Relaxed structures from a DFT study of RuO(OH) adsorbed on Ru(10-15)

They can include metastable forms and reference structures, such as a clean host or a free molecule. Learned potentials proposed many of the starting structures, and made any amorphous part.

A slab (HO2Ru81), relaxed in rev-vdW-DF2 with the first 40 atoms held:
84
Lattice="12.5651 0 0 -1.1695 10.7792 0 0 0 22.5" pbc="T T F"
Ru 6.883 0.747 6
Ru 6.591 3.442 6
Ru 6.299 6.136 6
Ru 6.006 8.831 6
Ru 0.308 0.034 6.134
Ru 0.016 2.728 6.134
Ru -0.276 5.423 6.134
Ru -0.569 8.118 6.134
Ru 4.544 1.856 6.804
Ru 4.252 4.551 6.804
Ru 3.96 7.246 6.804
Ru 3.667 9.941 6.804
Ru 10.535 1.143 6.937
Ru 10.242 3.838 6.937
Ru 9.95 6.533 6.937
Ru 9.657 9.227 6.937
Ru 2.498 0.271 7.607
Ru 2.205 2.966 7.607
Ru 1.913 5.661 7.607
Ru 1.621 8.355 7.607
Ru 8.196 2.252 7.741
Ru 7.903 4.947 7.741
Ru 7.611 7.642 7.741
Ru 7.318 10.337 7.741
Ru 0.159 1.381 8.411
Ru -0.134 4.075 8.411
Ru -0.426 6.77 8.411
Ru -0.718 9.465 8.411
Ru 6.149 0.667 8.544
Ru 5.857 3.362 8.544
Ru 5.564 6.057 8.544
Ru 5.272 8.752 8.544
Ru 10.385 2.49 9.214
Ru 10.092 5.185 9.214
Ru 9.8 7.88 9.214
Ru 9.508 10.574 9.214
Ru 3.81 1.777 9.348
Ru 3.518 4.471 9.348
Ru 3.225 7.166 9.348
Ru 2.933 9.861 9.348
Ru 8.353 0.911 10.016
Ru 8.055 3.597 10.024
Ru 7.762 6.297 10.01
Ru 7.472 8.99 10.011
Ru 1.769 0.183 10.102
Ru 1.463 2.888 10.11
Ru 1.18 5.585 10.102
Ru 0.888 8.274 10.109
Ru 5.987 2.013 10.826
Ru 5.696 4.71 10.823
Ru 5.421 7.406 10.791
Ru 5.131 10.102 10.792
Ru 11.97 1.303 10.947
Ru 11.677 3.989 10.945
Ru 11.384 6.689 10.93
Ru 11.087 9.383 10.929
Ru 3.935 0.415 11.639
Ru 3.65 3.121 11.581
Ru 3.346 5.828 11.639
Ru 3.046 8.509 11.646
Ru 9.05 7.8 11.741
Ru 8.753 10.491 11.744
Ru 9.623 2.41 11.775
Ru 9.32 5.104 11.752
Ru 0.991 6.918 12.318
Ru 0.7 9.619 12.317
Ru 1.596 1.427 12.35
Ru 1.277 4.331 12.358
Ru 7.548 0.827 12.484
Ru 7.305 3.517 12.471
Ru 6.959 6.208 12.48
Ru 6.668 8.905 12.474
Ru 11.957 2.653 13.137
Ru 11.581 5.382 13.077
Ru 11.318 8.048 13.078
Ru 11.008 10.701 13.077
Ru 4.734 7.324 13.221
Ru 4.44 10.036 13.22
Ru 5.251 1.862 13.303
Ru 4.944 4.707 13.299
Ru 2.656 3.01 14.028
O 4.521 3.229 14.563
O 0.72 2.801 14.818
H 0.695 1.931 15.267

A slab (HO2Ru81), relaxed in rev-vdW-DF2 with the first 40 atoms held:
84
Lattice="12.5651 0 0 -1.1695 10.7792 0 0 0 22.5" pbc="T T F"
Ru 6.883 0.747 6
Ru 6.591 3.442 6
Ru 6.299 6.136 6
Ru 6.006 8.831 6
Ru 0.308 0.034 6.134
Ru 0.016 2.728 6.134
Ru -0.276 5.423 6.134
Ru -0.569 8.118 6.134
Ru 4.544 1.856 6.804
Ru 4.252 4.551 6.804
Ru 3.96 7.246 6.804
Ru 3.667 9.941 6.804
Ru 10.535 1.143 6.937
Ru 10.242 3.838 6.937
Ru 9.95 6.533 6.937
Ru 9.657 9.227 6.937
Ru 2.498 0.271 7.607
Ru 2.205 2.966 7.607
Ru 1.913 5.661 7.607
Ru 1.621 8.355 7.607
Ru 8.196 2.252 7.741
Ru 7.903 4.947 7.741
Ru 7.611 7.642 7.741
Ru 7.318 10.337 7.741
Ru 0.159 1.381 8.411
Ru -0.134 4.075 8.411
Ru -0.426 6.77 8.411
Ru -0.718 9.465 8.411
Ru 6.149 0.667 8.544
Ru 5.857 3.362 8.544
Ru 5.564 6.057 8.544
Ru 5.272 8.752 8.544
Ru 10.385 2.49 9.214
Ru 10.092 5.185 9.214
Ru 9.8 7.88 9.214
Ru 9.508 10.574 9.214
Ru 3.81 1.777 9.348
Ru 3.518 4.471 9.348
Ru 3.225 7.166 9.348
Ru 2.933 9.861 9.348
Ru 8.337 0.904 10.026
Ru 8.049 3.602 10.009
Ru 7.764 6.295 10.008
Ru 7.464 8.987 10.002
Ru 1.762 0.189 10.124
Ru 1.472 2.888 10.124
Ru 1.184 5.584 10.114
Ru 0.892 8.273 10.115
Ru 6.008 2.01 10.813
Ru 5.708 4.715 10.796
Ru 5.415 7.403 10.796
Ru 5.134 10.105 10.808
Ru 11.989 1.302 10.926
Ru 11.679 4.001 10.932
Ru 11.375 6.688 10.949
Ru 11.094 9.378 10.935
Ru 3.914 0.428 11.636
Ru 3.329 5.812 11.638
Ru 3.038 8.508 11.645
Ru 9.636 2.474 11.734
Ru 3.63 3.117 11.652
Ru 9.335 5.095 11.731
Ru 9.039 7.805 11.73
Ru 8.768 10.429 11.737
Ru 1.62 1.538 12.315
Ru 1.3 4.25 12.321
Ru 0.978 6.923 12.324
Ru 0.717 9.6 12.324
Ru 7.235 3.548 12.474
Ru 6.962 6.212 12.474
Ru 6.652 8.866 12.476
Ru 7.525 0.819 12.577
Ru 12.108 0.008 13.147
Ru 11.62 5.338 13.095
Ru 11.322 8.057 13.094
Ru 5.266 1.96 13.244
Ru 11.833 2.596 13.15
Ru 5.01 4.636 13.228
Ru 4.713 7.325 13.225
Ru 4.388 9.988 13.232
Ru 9.928 1.076 13.815
O 8.074 0.892 14.656
O 11.695 1.276 14.716
H 7.918 0.009 15.05

A slab (HO2Ru81), relaxed in rev-vdW-DF2 with the first 40 atoms held:
84
Lattice="12.5651 0 0 -1.1695 10.7792 0 0 0 22.5" pbc="T T F"
Ru 6.883 0.747 6
Ru 6.591 3.442 6
Ru 6.299 6.136 6
Ru 6.006 8.831 6
Ru 0.308 0.034 6.134
Ru 0.016 2.728 6.134
Ru -0.276 5.423 6.134
Ru -0.569 8.118 6.134
Ru 4.544 1.856 6.804
Ru 4.252 4.551 6.804
Ru 3.96 7.246 6.804
Ru 3.667 9.941 6.804
Ru 10.535 1.143 6.937
Ru 10.242 3.838 6.937
Ru 9.95 6.533 6.937
Ru 9.657 9.227 6.937
Ru 2.498 0.271 7.607
Ru 2.205 2.966 7.607
Ru 1.913 5.661 7.607
Ru 1.621 8.355 7.607
Ru 8.196 2.252 7.741
Ru 7.903 4.947 7.741
Ru 7.611 7.642 7.741
Ru 7.318 10.337 7.741
Ru 0.159 1.381 8.411
Ru -0.134 4.075 8.411
Ru -0.426 6.77 8.411
Ru -0.718 9.465 8.411
Ru 6.149 0.667 8.544
Ru 5.857 3.362 8.544
Ru 5.564 6.057 8.544
Ru 5.272 8.752 8.544
Ru 10.385 2.49 9.214
Ru 10.092 5.185 9.214
Ru 9.8 7.88 9.214
Ru 9.508 10.574 9.214
Ru 3.81 1.777 9.348
Ru 3.518 4.471 9.348
Ru 3.225 7.166 9.348
Ru 2.933 9.861 9.348
Ru 8.337 0.906 10.026
Ru 8.048 3.603 10.004
Ru 7.764 6.296 10.008
Ru 7.465 8.987 10.007
Ru 1.763 0.189 10.123
Ru 1.471 2.887 10.124
Ru 1.184 5.583 10.114
Ru 0.893 8.272 10.114
Ru 6.008 2.009 10.81
Ru 5.707 4.715 10.795
Ru 5.416 7.403 10.797
Ru 5.135 10.105 10.811
Ru 11.989 1.3 10.925
Ru 11.678 3.999 10.934
Ru 11.375 6.686 10.949
Ru 11.095 9.376 10.932
Ru 3.915 0.425 11.636
Ru 3.625 3.119 11.648
Ru 3.329 5.817 11.639
Ru 3.042 8.511 11.649
Ru 9.634 2.475 11.736
Ru 9.333 5.094 11.732
Ru 9.041 7.805 11.73
Ru 8.77 10.43 11.734
Ru 1.621 1.536 12.314
Ru 1.299 4.25 12.322
Ru 0.979 6.921 12.324
Ru 0.717 9.6 12.323
Ru 7.23 3.549 12.474
Ru 6.963 6.209 12.474
Ru 6.656 8.868 12.476
Ru 7.526 0.816 12.577
Ru 12.116 0.003 13.149
Ru 11.826 2.59 13.146
Ru 11.62 5.337 13.095
Ru 11.322 8.056 13.094
Ru 5.258 1.967 13.233
Ru 5.009 4.636 13.227
Ru 4.715 7.325 13.226
Ru 4.394 9.997 13.243
Ru 9.927 1.077 13.815
O 8.078 0.861 14.656
O 11.696 1.262 14.715
H 7.738 1.69 15.051

A slab (HO2Ru81), relaxed in rev-vdW-DF2 with the first 40 atoms held:
84
Lattice="12.5651 0 0 -1.1695 10.7792 0 0 0 22.5" pbc="T T F"
Ru 6.883 0.747 6
Ru 6.591 3.442 6
Ru 6.299 6.136 6
Ru 6.006 8.831 6
Ru 0.308 0.034 6.134
Ru 0.016 2.728 6.134
Ru -0.276 5.423 6.134
Ru -0.569 8.118 6.134
Ru 4.544 1.856 6.804
Ru 4.252 4.551 6.804
Ru 3.96 7.246 6.804
Ru 3.667 9.941 6.804
Ru 10.535 1.143 6.937
Ru 10.242 3.838 6.937
Ru 9.95 6.533 6.937
Ru 9.657 9.227 6.937
Ru 2.498 0.271 7.607
Ru 2.205 2.966 7.607
Ru 1.913 5.661 7.607
Ru 1.621 8.355 7.607
Ru 8.196 2.252 7.741
Ru 7.903 4.947 7.741
Ru 7.611 7.642 7.741
Ru 7.318 10.337 7.741
Ru 0.159 1.381 8.411
Ru -0.134 4.075 8.411
Ru -0.426 6.77 8.411
Ru -0.718 9.465 8.411
Ru 6.149 0.667 8.544
Ru 5.857 3.362 8.544
Ru 5.564 6.057 8.544
Ru 5.272 8.752 8.544
Ru 10.385 2.49 9.214
Ru 10.092 5.185 9.214
Ru 9.8 7.88 9.214
Ru 9.508 10.574 9.214
Ru 3.81 1.777 9.348
Ru 3.518 4.471 9.348
Ru 3.225 7.166 9.348
Ru 2.933 9.861 9.348
Ru 8.349 0.91 10.009
Ru 8.056 3.599 10.012
Ru 7.769 6.296 10.014
Ru 7.471 8.987 10.021
Ru 1.759 0.196 10.097
Ru 1.474 2.885 10.119
Ru 1.177 5.573 10.096
Ru 0.882 8.276 10.12
Ru 6.006 2.012 10.792
Ru 5.715 4.715 10.792
Ru 5.407 7.394 10.818
Ru 5.113 10.108 10.819
Ru 11.971 1.3 10.931
Ru 11.675 3.996 10.935
Ru 11.397 6.695 10.941
Ru 11.103 9.376 10.941
Ru 3.091 8.515 11.549
Ru 3.923 0.437 11.638
Ru 3.635 3.12 11.647
Ru 3.34 5.805 11.638
Ru 9.635 2.409 11.737
Ru 9.338 5.099 11.743
Ru 9.031 7.796 11.772
Ru 8.735 10.494 11.753
Ru 1.571 1.523 12.327
Ru 1.281 4.237 12.326
Ru 1.011 6.855 12.394
Ru 0.699 9.687 12.396
Ru 7.55 0.817 12.481
Ru 7.25 3.515 12.475
Ru 6.968 6.214 12.483
Ru 6.724 8.908 12.464
Ru 11.899 2.655 13.078
Ru 11.594 5.341 13.083
Ru 11.302 8.04 13.099
Ru 10.996 10.744 13.078
Ru 5.32 1.926 13.22
Ru 5.023 4.652 13.218
Ru 4.669 7.245 13.299
Ru 4.361 10.094 13.297
Ru 2.054 8.4 13.994
O 4.058 8.621 14.552
O 1.693 8.363 15.861
H 2.501 8.452 16.404

A slab (HO2Ru81), relaxed in rev-vdW-DF2 with the first 40 atoms held:
84
Lattice="12.5651 0 0 -1.1695 10.7792 0 0 0 22.5" pbc="T T F"
Ru 6.883 0.747 6
Ru 6.591 3.442 6
Ru 6.299 6.136 6
Ru 6.006 8.831 6
Ru 0.308 0.034 6.134
Ru 0.016 2.728 6.134
Ru -0.276 5.423 6.134
Ru -0.569 8.118 6.134
Ru 4.544 1.856 6.804
Ru 4.252 4.551 6.804
Ru 3.96 7.246 6.804
Ru 3.667 9.941 6.804
Ru 10.535 1.143 6.937
Ru 10.242 3.838 6.937
Ru 9.95 6.533 6.937
Ru 9.657 9.227 6.937
Ru 2.498 0.271 7.607
Ru 2.205 2.966 7.607
Ru 1.913 5.661 7.607
Ru 1.621 8.355 7.607
Ru 8.196 2.252 7.741
Ru 7.903 4.947 7.741
Ru 7.611 7.642 7.741
Ru 7.318 10.337 7.741
Ru 0.159 1.381 8.411
Ru -0.134 4.075 8.411
Ru -0.426 6.77 8.411
Ru -0.718 9.465 8.411
Ru 6.149 0.667 8.544
Ru 5.857 3.362 8.544
Ru 5.564 6.057 8.544
Ru 5.272 8.752 8.544
Ru 10.385 2.49 9.214
Ru 10.092 5.185 9.214
Ru 9.8 7.88 9.214
Ru 9.508 10.574 9.214
Ru 3.81 1.777 9.348
Ru 3.518 4.471 9.348
Ru 3.225 7.166 9.348
Ru 2.933 9.861 9.348
Ru 8.329 0.905 10.015
Ru 8.047 3.604 10.006
Ru 7.764 6.295 10.006
Ru 7.462 8.986 10.005
Ru 1.764 0.191 10.127
Ru 1.473 2.886 10.126
Ru 1.184 5.584 10.113
Ru 0.893 8.272 10.113
Ru 6.007 2.002 10.816
Ru 5.707 4.718 10.795
Ru 5.418 7.4 10.795
Ru 5.131 10.112 10.816
Ru 11.989 1.301 10.927
Ru 11.687 3.995 10.948
Ru 11.378 6.688 10.946
Ru 11.101 9.383 10.947
Ru 3.915 0.427 11.643
Ru 3.326 5.811 11.64
Ru 3.04 8.514 11.649
Ru 9.64 2.489 11.715
Ru 3.63 3.117 11.652
Ru 9.332 5.097 11.735
Ru 9.039 7.802 11.734
Ru 8.778 10.415 11.716
Ru 1.602 1.535 12.323
Ru 1.309 4.256 12.323
Ru 0.986 6.924 12.322
Ru 0.727 9.595 12.326
Ru 7.23 3.55 12.473
Ru 6.968 6.211 12.472
Ru 6.651 8.864 12.475
Ru 7.513 0.817 12.601
Ru 11.806 2.62 13.131
Ru 11.615 5.354 13.097
Ru 11.32 8.042 13.097
Ru 10.925 10.754 13.128
Ru 5.008 4.64 13.226
Ru 4.712 7.322 13.223
Ru 5.257 1.967 13.252
Ru 4.388 9.988 13.253
Ru 9.815 1.064 13.75
O 8.115 0.879 14.513
O 11.688 1.27 14.831
H 11.996 1.315 15.753
